Relaxed structures: F-43m ZnTe(110) on C2/m Y2Si2O7(110)

4 cells of ZnTe(110) on 4 of Y2Si2O7(110), with [1-12] along [1-1-2]; the film is strained by +4.6% and −3.5% in the plane and −0.6% along its normal. The learned potential PET-MAD placed the film on the substrate, for up to three pairs of terminations. DFT then relaxed up to 6 Å on each side of the interface, with the rest of the substrate held and the rest of the film rigid, and the same atoms of each slab alone.

The interface (112 O, 32 Si, 36 Te, 32 Y and 36 Zn atoms), relaxed in r2SCAN+rVV10:
248
Lattice="-5.4169 5.6056 0 -8.037 -11.2112 0 0 0 53.76" pbc="T T F"
O -8.428 -8.483 7.032
O -9.128 -2.878 7.032
O -4.41 -2.878 7.032
O -5.109 2.728 7.032
O -10.616 -5.205 7.293
O -5.899 -5.205 7.293
O -6.598 0.401 7.293
O -1.88 0.401 7.293
Y -11.618 -7.087 7.644
Y -6.9 -7.087 7.644
Y -7.6 -1.481 7.644
Y -2.882 -1.481 7.644
Si -9.254 -9.509 7.976
Si -9.954 -3.903 7.976
Si -5.236 -3.903 7.976
Si -5.935 1.703 7.976
O -10.387 -8.528 8.704
O -11.086 -2.922 8.704
O -6.369 -2.922 8.704
O -7.068 2.684 8.704
O -8.302 -10.029 9.234
O -9.001 -4.424 9.234
O -4.284 -4.424 9.234
O -4.983 1.182 9.234
O -12.313 -6.684 9.646
O -7.595 -6.684 9.646
O -8.294 -1.078 9.646
O -3.577 -1.078 9.646
Si -13.191 -5.492 10.353
Si -8.473 -5.492 10.353
Si -9.172 0.114 10.353
Si -4.455 0.114 10.353
Y -10.863 -8.12 10.847
Y -6.145 -8.12 10.847
Y -6.844 -2.514 10.847
Y -2.127 -2.514 10.847
O -9.713 -6.18 11.145
O -4.995 -6.18 11.145
O -5.694 -0.574 11.145
O -0.977 -0.574 11.145
O -12.275 -4.586 11.353
O -7.557 -4.586 11.353
O -8.256 1.02 11.353
O -3.538 1.02 11.353
O -9.415 -8.848 12.497
O -7.291 -7.194 12.526
O -10.114 -3.242 12.497
O -5.396 -3.242 12.497
O -7.99 -1.589 12.526
O -3.272 -1.589 12.526
O -6.095 2.363 12.497
O -3.971 4.017 12.526
Y -10.834 -5.319 12.925
Y -6.116 -5.319 12.925
Y -6.815 0.287 12.925
Y -2.098 0.287 12.925
Si -8.49 -7.849 13.398
Si -9.19 -2.243 13.398
Si -4.472 -2.243 13.398
Si -5.171 3.362 13.398
O -9.415 -6.705 14.106
O -10.114 -1.099 14.106
O -5.396 -1.099 14.106
O -6.095 4.506 14.106
O -7.776 -8.731 14.573
O -8.475 -3.125 14.573
O -3.757 -3.125 14.573
O -4.457 2.48 14.573
O -11.554 -5.151 15.039
O -6.836 -5.151 15.039
O -7.535 0.454 15.039
O -2.818 0.454 15.039
Si -7.061 -9.613 15.747
Si -7.76 -4.008 15.747
Si -3.043 -4.008 15.747
Si -3.742 1.598 15.747
Y -10.135 -6.537 16.22
Y -5.417 -6.537 16.22
Y -6.116 -0.932 16.22
Y -1.398 -0.932 16.22
O -8.261 -10.268 16.619
O -8.96 -4.662 16.619
O -4.242 -4.662 16.619
O -11.554 -3.008 16.648
O -6.836 -3.008 16.648
O -4.942 0.944 16.619
O -7.535 2.597 16.648
O -2.818 2.597 16.648
O -8.715 -7.285 17.88
O -11.309 -5.632 17.91
O -6.591 -5.632 17.91
O -9.415 -1.68 17.88
O -4.697 -1.68 17.88
O -7.291 -0.026 17.91
O -2.573 -0.026 17.91
O -5.396 3.926 17.88
Y -9.435 -9.362 18.309
Y -10.135 -3.756 18.309
Y -5.417 -3.756 18.309
Y -6.116 1.849 18.309
Si -12.509 -6.286 18.781
Si -7.791 -6.286 18.781
Si -8.49 -0.68 18.781
Si -3.773 -0.68 18.781
O -8.016 -10.748 19.49
O -8.715 -5.142 19.49
O -3.998 -5.142 19.49
O -4.697 0.463 19.49
O -11.794 -7.168 19.956
O -7.077 -7.168 19.956
O -7.776 -1.563 19.956
O -3.058 -1.563 19.956
O -10.855 -3.588 20.422
O -6.137 -3.589 20.422
O -6.836 2.017 20.422
O -2.118 2.017 20.422
Si -11.08 -8.05 21.131
Si -6.362 -8.05 21.131
Si -7.061 -2.445 21.131
Si -2.344 -2.445 21.131
Y -9.435 -4.975 21.604
Y -4.718 -4.975 21.604
Y -5.417 0.631 21.604
Y -0.699 0.631 21.604
O -7.562 -8.705 22.002
O -10.155 -7.051 22.032
O -5.438 -7.051 22.032
O -8.261 -3.099 22.002
O -3.543 -3.099 22.002
O -6.137 -1.446 22.032
O -1.419 -1.446 22.032
O -4.242 2.506 22.002
O -3.932 -0.08 23.036
O -12.775 -5.692 23.135
O -8.713 -0.113 23.241
O -7.96 -5.729 23.27
O -1.852 1.593 23.312
O -10.54 -4.175 23.41
O -5.828 -4.096 23.357
O -6.566 1.494 23.456
Y -4.648 -2.155 23.574
Y -8.71 -7.79 23.704
Y -9.415 -2.193 23.725
Y -5.39 3.429 23.728
Si -11.831 -4.832 24.146
Si -3.009 0.758 24.08
Si -7.033 -4.766 24.206
Si -7.816 0.809 24.255
O -7.197 -9.195 24.879
O -7.933 -3.564 24.857
O -2.206 -0.454 24.852
O -3.335 -3.651 24.97
O -3.882 1.799 25.005
O -11.42 -6.135 25.106
O -6.395 -5.675 25.432
O -7.268 -0.254 25.392
O -4.853 -1.354 25.52
O -9.24 -7.394 25.916
O -9.732 -1.675 25.935
O -6.05 3.471 25.94
Si -1.542 -0.8 26.315
Si -10.442 -6.37 26.421
Si -6.109 -0.807 26.406
Si -5.488 -6.356 26.649
O -9.955 -4.898 26.84
O -0.613 0.389 26.802
Y -8.516 -3.269 26.938
Y -4.167 -2.984 26.873
Y -7.88 -8.825 26.96
Y -4.661 2.219 27.005
O -6.445 -2.262 27.112
O -2.779 -1.183 27.309
O -5.596 0.356 27.378
O -6.362 -7.386 27.514
O -11.307 -7.227 27.544
O -4.869 -5.074 27.506
Zn -2.767 -0.764 29.283
Zn -4.189 -5.042 29.414
Te -7.477 2.322 29.426
Zn -10.742 -7.245 29.473
Te -8.663 -5.688 29.523
Te -8.353 -1.647 29.635
Te -1.587 1.534 29.575
Zn -9.862 -3.572 30.304
Te -4.727 -0.27 31.384
Te -4.38 4.081 31.508
Te -5.512 -4.375 31.593
Zn -6.663 -1.979 31.634
Zn -6.061 2.008 31.621
Zn -8.268 -10.407 31.712
Zn -7.4 -6.149 31.727
Te -6.378 -8.607 31.814
Zn -10.889 -7.579 33.669
Te -8.227 -1.588 33.743
Zn -3.467 -0.647 33.678
Te -7.561 2.6 33.728
Te -8.964 -5.803 33.792
Zn -4.024 -4.808 33.751
Zn -10.103 -3.402 33.808
Te -1.656 1.233 33.834
Zn -8.089 -10.428 35.889
Te -6.219 -8.608 35.888
Zn -7.434 -6.223 35.889
Te -5.564 -4.404 35.888
Zn -6.779 -2.019 35.889
Te -4.909 -0.2 35.888
Zn -6.124 2.185 35.889
Te -4.254 4.004 35.888
Zn -10.798 -7.625 38.028
Te -8.928 -5.806 38.027
Zn -4.071 -4.822 38.028
Zn -10.143 -3.421 38.028
Te -2.201 -3.003 38.027
Te -8.273 -1.602 38.027
Zn -3.416 -0.618 38.028
Te -1.546 1.201 38.027
Zn -8.089 -10.428 40.167
Te -6.219 -8.608 40.166
Zn -7.434 -6.223 40.167
Te -5.564 -4.404 40.166
Zn -6.779 -2.019 40.167
Te -4.909 -0.2 40.166
Zn -6.124 2.185 40.167
Te -4.254 4.004 40.166
Zn -10.786 -7.625 42.279
Te -8.914 -5.803 42.316
Zn -4.059 -4.822 42.279
Zn -10.131 -3.421 42.279
Te -2.187 -3 42.316
Te -8.259 -1.599 42.316
Zn -3.404 -0.618 42.279
Te -1.532 1.204 42.316
Te -6.23 -8.596 44.408
Te -5.575 -4.392 44.408
Te -4.92 -0.188 44.408
Te -4.265 4.016 44.408
Zn -8.105 -10.411 44.515
Zn -7.45 -6.207 44.515
Zn -6.795 -2.003 44.515
Zn -6.14 2.201 44.515
Zn -10.343 -7.733 46.005
Zn -3.616 -4.93 46.005
Zn -9.688 -3.529 46.005
Zn -2.961 -0.726 46.005
Te -8.791 -5.828 46.747
Te -8.136 -1.624 46.747
Te -1.409 1.179 46.747
Te -7.481 2.581 46.747

The strained slab of F-43m ZnTe(110) alone (36 Te and 36 Zn atoms), relaxed in r2SCAN+rVV10:
72
Lattice="-5.4169 5.6056 0 -8.037 -11.2112 0 0 0 30.72" pbc="T T F"
Te -8.789 -5.833 6.642
Te -8.134 -1.629 6.641
Te -1.406 1.174 6.64
Te -7.478 2.576 6.64
Zn -10.339 -7.739 7.382
Zn -3.611 -4.936 7.382
Zn -9.684 -3.534 7.383
Zn -2.957 -0.731 7.382
Zn -8.104 -10.417 8.874
Zn -7.448 -6.213 8.875
Zn -6.793 -2.009 8.874
Zn -6.139 2.195 8.873
Te -6.228 -8.603 8.981
Te -5.572 -4.399 8.981
Te -4.918 -0.195 8.98
Te -4.263 4.009 8.979
Zn -10.784 -7.63 11.109
Te -8.912 -5.809 11.072
Zn -4.057 -4.829 11.11
Zn -10.129 -3.426 11.11
Te -2.185 -3.007 11.071
Te -8.256 -1.605 11.072
Zn -3.402 -0.624 11.109
Te -1.53 1.198 11.072
Zn -8.09 -10.432 13.222
Te -6.22 -8.613 13.221
Zn -7.435 -6.228 13.222
Te -5.565 -4.409 13.221
Zn -6.78 -2.024 13.222
Te -4.91 -0.204 13.221
Zn -6.125 2.181 13.222
Te -4.255 4 13.221
Zn -10.799 -7.629 15.362
Te -8.929 -5.81 15.36
Zn -4.072 -4.826 15.362
Zn -10.144 -3.425 15.362
Te -2.202 -3.007 15.36
Te -8.274 -1.606 15.36
Zn -3.417 -0.622 15.362
Te -1.547 1.197 15.36
Zn -8.09 -10.432 17.501
Te -6.22 -8.613 17.5
Zn -7.435 -6.228 17.501
Te -5.565 -4.409 17.5
Zn -6.78 -2.024 17.501
Te -4.91 -0.204 17.5
Zn -6.125 2.181 17.501
Te -4.255 4 17.5
Zn -10.787 -7.629 19.613
Te -8.915 -5.808 19.649
Zn -4.06 -4.826 19.613
Zn -10.132 -3.425 19.613
Te -2.188 -3.005 19.649
Te -8.26 -1.603 19.649
Zn -3.405 -0.622 19.613
Te -1.533 1.2 19.649
Te -6.231 -8.601 21.741
Te -5.576 -4.396 21.741
Te -4.921 -0.192 21.741
Te -4.266 4.012 21.741
Zn -8.107 -10.416 21.849
Zn -7.452 -6.211 21.849
Zn -6.796 -2.007 21.849
Zn -6.141 2.197 21.849
Zn -10.344 -7.737 23.338
Zn -3.617 -4.934 23.338
Zn -9.689 -3.533 23.338
Zn -2.962 -0.73 23.338
Te -8.792 -5.832 24.081
Te -8.137 -1.628 24.081
Te -1.41 1.175 24.081
Te -7.482 2.576 24.081
